Relaxed structures: ScInSe3

Sheets with different numbers of (0001) layers were taken from layered ScInSe3, stacked as in the bulk. Indices refer to the conventional cell of the ordered crystal (P3m1). Each sheet stands free in vacuum, and its atoms and in-plane lattice relaxed.

A sheet of ScInSe3 (P3m1), 1 layer, relaxed in PBE+D3(BJ) (GPAW):
5
Lattice="3.9723 0 0 -1.9862 3.4402 0 0 0 19.6847" pbc="T T F"
Se 1.986 1.147 6.515
Sc 0 0 7.801
Se 0 2.293 9.394
In 0 2.293 11.906
Se 0 0 13.203

A sheet of ScInSe3 (P3m1), 2 layers, relaxed in PBE+D3(BJ) (GPAW):
10
Lattice="3.9742 0 0 -1.9871 3.4417 0 0 0 29.2318" pbc="T T F"
Se 1.987 1.147 6.446
Sc 0 0 7.742
Se 0 2.294 9.328
In 0 2.294 11.85
Se 0 0 13.129
Se 1.987 1.147 16.127
Sc 0 0 17.422
Se 0 2.294 19
In 0 2.294 21.522
Se 0 0 22.805

A sheet of ScInSe3 (P3m1), 3 layers, relaxed in PBE+D3(BJ) (GPAW):
15
Lattice="3.9716 0 0 -1.9858 3.4395 0 0 0 38.7789" pbc="T T F"
Se 1.986 1.147 6.405
Sc 0 0 7.709
Se 0 2.293 9.292
In 0 2.293 11.822
Se 0 0 13.095
Se 1.986 1.147 16.059
Sc 0 0 17.365
Se 0 2.293 18.935
In 0 2.293 21.462
Se 0 0 22.734
Se 1.986 1.147 25.7
Sc 0 0 27.006
Se 0 2.293 28.577
In 0 2.293 31.106
Se 0 0 32.391
